Hexagonal CdHfZn4 from first principles

CdHfZn4 was modelled from MgHfZn4 (P6/mmm; itself a constructed crystal) by replacing Mg by Cd.

Method
Structure relaxed by r2SCAN in our DFT code. Relaxed separately: PBEsol (our DFT code).

Computing times, on virtual CPUs of a shared AMD EPYC server
Method | k-points | One run
r2SCAN (our DFT code) | 11×11×7 | 49 s on 1 CPU
PBEsol (our DFT code) | 11×11×7 | 21 s on 1 CPU
rMS-RPBEl (VASP) | 11×11×7 | not given
r2SCAN+D3(BJ)-ATM (our DFT code) | 11×11×7 | 33 s on 1 CPU
HSE06 (our DFT code) | 9×9×6 | 42 s on 6 CPUs
One run is the wall time to compute the 6-atom cell from scratch, at fixed geometry with those k-points, plus any analysis of its bands, orbitals and charges, which differs between methods.

The plasma energy is the unscreened one, from the bands' slopes on the Fermi surface, which was sampled on a fine grid of its own, and not on the k-mesh. It is not the plasmon's energy, which is shifted by transitions between bands. Among metals that have been measured, Drude fits to optical data mostly come within 10% of such values for simple and noble metals. They are up to about 40% lower for transition metals and their compounds, and lower still for strongly correlated ones. The mean over directions is a root mean square. Spin-orbit coupling can matter with Hf: in tests on metals with 5d elements, it lowered the plasma energy by 5% typically and 17% at most. The resistivity is only the part that phonons cause in a perfect, ordered crystal, by the Boltzmann equation with harmonic phonons and no thermal expansion. In tests, half of 74 compounds measured 1.1 to 2 times r2SCAN's value, or 1.2 to 2.1 times PBEsol's, in part from their defects. A quarter measured more, carbides often several times as much, and a few about a third less than was computed. Spin-orbit coupling is left out, and can matter with Hf: in tests with Ta, W, Re, Ir and Pt, leaving it out put the resistivity 4 to 36% low. The mean over directions is the inverse of the mean conductivity, and is near a polycrystal's value.

Structure
data_CdHfZn4
_symmetry_space_group_name_H-M 'P6/mmm'
_symmetry_Int_Tables_number 191
_cell_length_a 4.329
_cell_length_b 4.329
_cell_length_c 6.164
_cell_angle_alpha 90
_cell_angle_beta 90
_cell_angle_gamma 120
loop_
_atom_site_label
_atom_site_fract_x
_atom_site_fract_y
_atom_site_fract_z
Cd1 0 0 0
Zn1 0.3333 0.6667 0.2711
Hf1 0 0 0.5

Properties
Formation energy (eV/atom): r2SCAN gives −0.167, PBEsol gives −0.156
Volume per atom (Å³): r2SCAN gives 16.67, PBEsol gives 16.27
Resistivity from phonons at 300 K (mean over directions), in μΩ cm: r2SCAN gives 11.8, PBEsol gives 12.0
Drude plasma energy (mean over directions), in eV: r2SCAN gives 5.75, PBEsol gives 5.67

It has no band gap in r2SCAN, and the states at the Fermi level are mainly Hf d and Zn p. It has none in HSE06 either.

Stability
At 0 K, r2SCAN finds no imaginary vibration in a supercell of 192 atoms.